Relaxed structures: Fm-3m MgO(100) on Pnma MoO3(100)

8 cells of MgO(100) on 5 of MoO3(100), with [010] along [02-1]; the film is strained by +4.2% and −1.5% in the plane and −0.5% along its normal. The learned potential PET-MAD placed the film on the substrate, for up to three pairs of terminations. DFT then relaxed up to 6 Å on each side of the interface, with the rest of the substrate held and the rest of the film rigid, and the same atoms of each slab alone.

The strained slab of Fm-3m MgO(100) alone (72 Mg and 72 O atoms), relaxed in r2SCAN+rVV10:
144
Lattice="-7.3737 3.9015 0 -3.6869 -7.8029 0 0 0 30.24" pbc="T T F"
O -4.355 -7.397 6.763
Mg -6.198 -6.422 6.806
O -8.042 -5.446 6.763
Mg -3.433 -5.446 6.806
Mg -9.885 -4.471 6.806
O -5.276 -4.471 6.763
Mg -7.12 -3.496 6.806
O -2.511 -3.496 6.763
O -8.963 -2.52 6.763
Mg -4.355 -2.52 6.806
O -6.198 -1.545 6.763
Mg -1.59 -1.545 6.806
Mg -8.041 -0.569 6.806
O -3.433 -0.569 6.763
Mg -5.276 0.406 6.806
O -7.12 1.381 6.763
Mg -4.355 -7.397 8.867
O -6.198 -6.422 8.875
Mg -8.041 -5.446 8.867
O -3.433 -5.446 8.875
O -9.885 -4.471 8.875
Mg -5.276 -4.471 8.867
O -7.12 -3.496 8.875
Mg -2.511 -3.495 8.867
Mg -8.963 -2.52 8.867
O -4.355 -2.52 8.875
Mg -6.198 -1.545 8.867
O -1.589 -1.545 8.875
O -8.041 -0.569 8.875
Mg -3.433 -0.569 8.867
O -5.276 0.406 8.875
Mg -7.12 1.381 8.867
O -4.354 -7.397 10.955
Mg -6.198 -6.422 10.956
O -8.041 -5.446 10.955
Mg -3.433 -5.446 10.956
Mg -9.885 -4.471 10.956
O -5.276 -4.471 10.955
Mg -7.12 -3.495 10.956
O -2.511 -3.495 10.955
O -8.963 -2.52 10.955
Mg -4.354 -2.52 10.956
O -6.198 -1.545 10.955
Mg -1.589 -1.545 10.956
Mg -8.041 -0.569 10.956
O -3.433 -0.569 10.955
Mg -5.276 0.406 10.956
O -7.12 1.381 10.955
Mg -4.354 -7.397 13.039
O -6.198 -6.422 13.039
Mg -8.041 -5.446 13.039
O -3.432 -5.446 13.039
O -9.884 -4.471 13.039
Mg -5.276 -4.471 13.039
O -7.119 -3.495 13.039
Mg -2.511 -3.495 13.039
Mg -8.963 -2.52 13.039
O -4.354 -2.52 13.039
Mg -6.198 -1.545 13.039
O -1.589 -1.545 13.039
O -8.041 -0.569 13.039
Mg -3.432 -0.569 13.039
O -5.276 0.406 13.039
Mg -7.119 1.381 13.039
O -4.354 -7.397 15.12
Mg -6.198 -6.422 15.12
O -8.041 -5.446 15.12
Mg -3.432 -5.446 15.12
Mg -9.884 -4.471 15.12
O -5.276 -4.471 15.12
Mg -7.119 -3.495 15.12
O -2.511 -3.495 15.12
O -8.963 -2.52 15.12
Mg -4.354 -2.52 15.12
O -6.198 -1.545 15.12
Mg -1.589 -1.545 15.12
Mg -8.041 -0.569 15.12
O -3.432 -0.569 15.12
Mg -5.276 0.406 15.12
O -7.119 1.381 15.12
Mg -4.354 -7.397 17.201
O -6.198 -6.422 17.201
Mg -8.041 -5.446 17.201
O -3.432 -5.446 17.201
O -9.884 -4.471 17.201
Mg -5.276 -4.471 17.201
O -7.119 -3.495 17.201
Mg -2.511 -3.495 17.201
Mg -8.963 -2.52 17.201
O -4.354 -2.52 17.201
Mg -6.198 -1.545 17.201
O -1.589 -1.545 17.201
O -8.041 -0.569 17.201
Mg -3.432 -0.569 17.201
O -5.276 0.406 17.201
Mg -7.119 1.381 17.201
O -4.356 -7.397 19.269
Mg -6.2 -6.423 19.284
O -8.043 -5.446 19.269
Mg -3.435 -5.447 19.284
Mg -9.887 -4.472 19.284
O -5.278 -4.471 19.269
Mg -7.122 -3.497 19.284
O -2.513 -3.496 19.269
O -8.965 -2.52 19.269
Mg -4.356 -2.521 19.284
O -6.2 -1.545 19.269
Mg -1.591 -1.546 19.284
Mg -8.043 -0.57 19.284
O -3.435 -0.57 19.269
Mg -5.278 0.405 19.284
O -7.121 1.381 19.269
O -6.201 -6.422 21.347
O -3.436 -5.447 21.347
O -9.888 -4.472 21.347
O -7.123 -3.496 21.347
O -4.358 -2.521 21.347
O -1.592 -1.546 21.347
O -8.044 -0.57 21.347
O -5.279 0.405 21.347
Mg -4.356 -7.395 21.365
Mg -8.043 -5.444 21.365
Mg -5.278 -4.469 21.365
Mg -2.513 -3.494 21.365
Mg -8.965 -2.518 21.365
Mg -6.2 -1.543 21.365
Mg -3.435 -0.568 21.365
Mg -7.122 1.383 21.365
Mg -6.2 -6.422 23.437
Mg -3.435 -5.447 23.437
Mg -9.887 -4.471 23.437
Mg -7.122 -3.496 23.437
Mg -4.357 -2.52 23.437
Mg -1.592 -1.545 23.437
Mg -8.044 -0.57 23.437
Mg -5.279 0.406 23.437
O -4.357 -7.397 23.457
O -8.044 -5.447 23.457
O -5.279 -4.471 23.457
O -2.513 -3.496 23.457
O -8.965 -2.521 23.457
O -6.2 -1.545 23.457
O -3.435 -0.57 23.457
O -7.122 1.381 23.457
